Relaxed surfaces of Al3Ga4K8MnO20H4 (P1)

Miller indices refer to the conventional cell with roughly a = 5.5 Å, b = 5.5 Å, c = 18.2 Å, alpha = 89.6°, beta = 89.1°, gamma = 89.8°. A slab's termination, or an adsorbate's site, needn't be the most stable one. Unless it was free, the lattice is the bulk crystal's, which may come from another functional.

A (001) slab (3 Al, 4 Ga, 4 H, 8 K, 1 Mn and 20 O atoms), relaxed in r2SCAN with the first 19 atoms held:
40
Lattice="5.5256 0 0 -0.0034 5.5133 0 0 0 33.2278" pbc="T T F"
O 0.728 4.823 12.393
Ga 2.237 0.02 13.182
K 4.87 2.634 13.169
O 1.598 1.561 13.983
O 2.947 4.301 14.346
K 5.239 5.384 15.15
Ga 2.306 2.774 15.161
O 3.79 1.987 15.923
O 1.034 3.34 16.362
Ga 5.074 2.548 17.116
K 2.493 5.433 17.128
O 0.196 1.007 17.895
O 4.366 3.769 18.29
K 2.139 2.64 19.003
Ga 5.052 5.288 19.091
O 3.596 0.514 19.942
O 0.935 4.761 20.138
Al 2.285 5.473 20.975
K 5.013 2.569 21.171
H 4.014 2.197 7.369
O 3.774 2.18 8.297
H 1.801 2.746 8.34
O 1.029 3.255 8.617
K 2.419 5.449 9.196
Al 5.121 2.592 9.419
O 0.109 1.152 10.269
O 4.497 3.866 10.437
K 2.157 2.749 11.345
Al 5.006 5.348 11.257
O 3.549 0.507 11.997
O 1.778 1.435 21.839
H 2.332 2.227 21.823
O 2.849 4.13 22.023
H 3.652 4.378 22.504
O 5.333 4.674 23.31
O 4.46 1.6 23.796
K 1.876 2.892 24.332
Mn 4.922 0.21 24.455
O 3.719 5.103 25.288
O 0.652 0.47 25.394

A (001) slab (3 Al, 4 Ga, 4 H, 8 K, 1 Mn and 20 O atoms), relaxed in r2SCAN with the first 19 atoms held:
40
Lattice="5.5256 0 0 -0.0034 5.5133 0 0 0 33.2861" pbc="T T F"
Al 5.104 2.602 12.411
O 0.123 1.191 13.296
O 4.51 3.906 13.402
K 2.176 2.733 14.348
Al 5.01 5.37 14.254
O 3.555 0.513 15.007
O 0.728 4.823 15.389
Ga 2.237 0.02 16.178
K 4.87 2.634 16.166
O 1.598 1.561 16.98
O 2.947 4.301 17.343
K 5.239 5.384 18.146
Ga 2.306 2.774 18.158
O 3.79 1.987 18.92
O 1.034 3.34 19.359
Ga 5.074 2.548 20.113
K 2.493 5.433 20.124
O 0.196 1.007 20.891
O 4.366 3.769 21.287
O 0.06 4.381 7.951
O 4.807 1.35 8.164
Mn 5.388 0.094 8.942
K 2.479 3.142 9.044
O 1.279 0.473 9.597
O 4.33 5.188 10.08
H 3.955 1.383 10.83
O 3.718 2.161 11.356
H 1.81 2.583 11.52
O 1.031 3.155 11.53
K 2.305 5.386 12.207
K 2.138 2.6 22.002
Ga 5.075 5.282 22.086
O 3.637 0.497 22.974
O 0.982 4.731 23.092
Al 2.297 5.468 23.969
K 4.949 2.678 24.171
O 1.668 1.4 24.771
H 2.174 2.181 25.024
O 2.854 4.173 25.085
H 2.817 4.401 26.015
